Relaxed surfaces of CuGaS2 (I-42d)

Miller indices refer to the conventional cell with roughly a = 5.3 Å, c = 10.5 Å. A slab's termination, or an adsorbate's site, needn't be the most stable one. Unless it was free, the lattice is the bulk crystal's, which may come from another functional.

A (001) slab (6 Cu, 6 Ga and 12 S atoms), relaxed in r2SCAN+rVV10:
24
Lattice="5.2974 0 0 0 5.2974 0 0 0 29.8562" pbc="T T F"
S 1.167 3.645 6.809
Ga 2.244 2.977 8.5
Cu 0.436 4.884 8.468
S 3.957 3.972 9.644
S 1.308 1.255 9.696
Ga 2.697 0.009 11.015
Cu 5.293 2.651 10.96
S 3.998 1.344 12.321
S 1.337 3.963 12.296
Cu 2.658 2.658 13.621
Ga 0.025 5.294 13.616
S 1.348 1.324 14.928
S 3.989 3.973 14.928
Ga 0.025 2.652 16.24
Cu 2.658 5.288 16.235
S 3.998 1.304 17.536
S 1.337 3.983 17.561
Ga 2.697 2.64 18.841
Cu 5.293 5.295 18.896
S 1.308 1.393 20.16
S 3.957 3.974 20.212
Cu 0.436 3.062 21.388
Ga 2.244 4.97 21.356
S 1.167 4.301 23.047

A (110) slab (10 Cu, 10 Ga and 20 S atoms), relaxed in r2SCAN+rVV10 with the first 16 atoms held:
40
Lattice="6.4402 0 0 -2.0827 6.0941 0 0 0 31.0009" pbc="T T F"
Ga 3.22 0 12.691
S 3.245 2.287 12.693
Cu -1.041 3.047 12.691
S -1.019 5.33 12.689
Ga 0 0 14.564
S 0.025 2.287 14.562
Cu 2.179 3.047 14.564
S 2.201 5.33 14.566
Cu 3.22 0 16.437
S 3.243 2.283 16.435
Ga -1.041 3.047 16.437
S -1.016 5.334 16.439
Cu 0 0 18.31
S 0.023 2.283 18.312
Ga 2.179 3.047 18.31
S 2.204 5.334 18.308
S 2.15 5.323 6.733
S -0.045 2.308 7.056
Ga 6.004 0.15 7.572
Cu 1.911 3.309 7.569
Cu 1.332 6.014 8.742
Ga -1.047 3.1 8.93
S -0.943 5.38 8.939
S 3.267 2.242 8.972
Cu 0.006 0.01 10.802
S 0.008 2.299 10.82
Ga 2.172 3.031 10.823
S 2.201 5.323 10.798
S 3.243 2.276 20.203
Cu -1.035 3.057 20.199
S -1.034 5.346 20.181
Ga 1.13 6.078 20.178
S 2.225 5.289 22.029
Ga -0.006 0.053 22.07
S 0.098 2.333 22.062
Cu 2.374 2.967 22.259
Cu 2.953 0.262 23.432
Ga 4.963 3.197 23.429
S -1.086 5.355 23.945
S 3.191 2.276 24.268
